Relaxed crystal structures

Y2CoC (Immm), relaxed in r2SCAN:
{"group": "Immm", "cell": {"a": 3.532, "b": 3.652, "c": 12.716}, "sites": [["Y", "4i", 0, 0, 0.3671], ["Co", "2a", 0, 0, 0], ["C", "2d", 0.5, 0, 0.5]]}

Y2CoC (Cmcm), relaxed in r2SCAN:
{"group": "Cmcm", "cell": {"a": 3.641, "b": 22.334, "c": 3.721}, "sites": [["Y", "4c", 0, 0.0828, 0.25], ["Y", "4c", 0, 0.3028, 0.25], ["Co", "4c", 0, 0.4753, 0.25], ["C", "4c", 0, 0.1897, 0.25]]}

V2BC (Cmcm), relaxed in r2SCAN:
{"group": "Cmcm", "cell": {"a": 2.988, "b": 16.55, "c": 2.942}, "sites": [["V", "4c", 0, 0.0715, 0.25], ["V", "4c", 0, 0.309, 0.25], ["B", "4c", 0, 0.4702, 0.25], ["C", "4c", 0, 0.189, 0.25]]}

VC (Fm-3m), relaxed in r2SCAN:
{"group": "Fm-3m", "cell": {"a": 4.144}, "sites": [["V", "4a", 0, 0, 0], ["C", "4b", 0.5, 0.5, 0.5]]}

CaLa2C (P-3m1), relaxed in r2SCAN:
{"group": "P-3m1", "cell": {"a": 3.798, "c": 10.194}, "sites": [["Ca", "1a", 0, 0, 0], ["La", "2d", "1/3", "2/3", 0.3587], ["C", "1b", 0, 0, 0.5]]}

LaB2C (R-3m), relaxed in r2SCAN:
{"group": "R-3m", "cell": {"a": 6.715, "c": 11.953}, "sites": [["La", "3a", 0, 0, 0], ["La", "6c", 0, 0, 0.3099], ["B", "18g", 0.2778, 0, 0.5], ["C", "9d", 0.5, 0, 0.5]]}
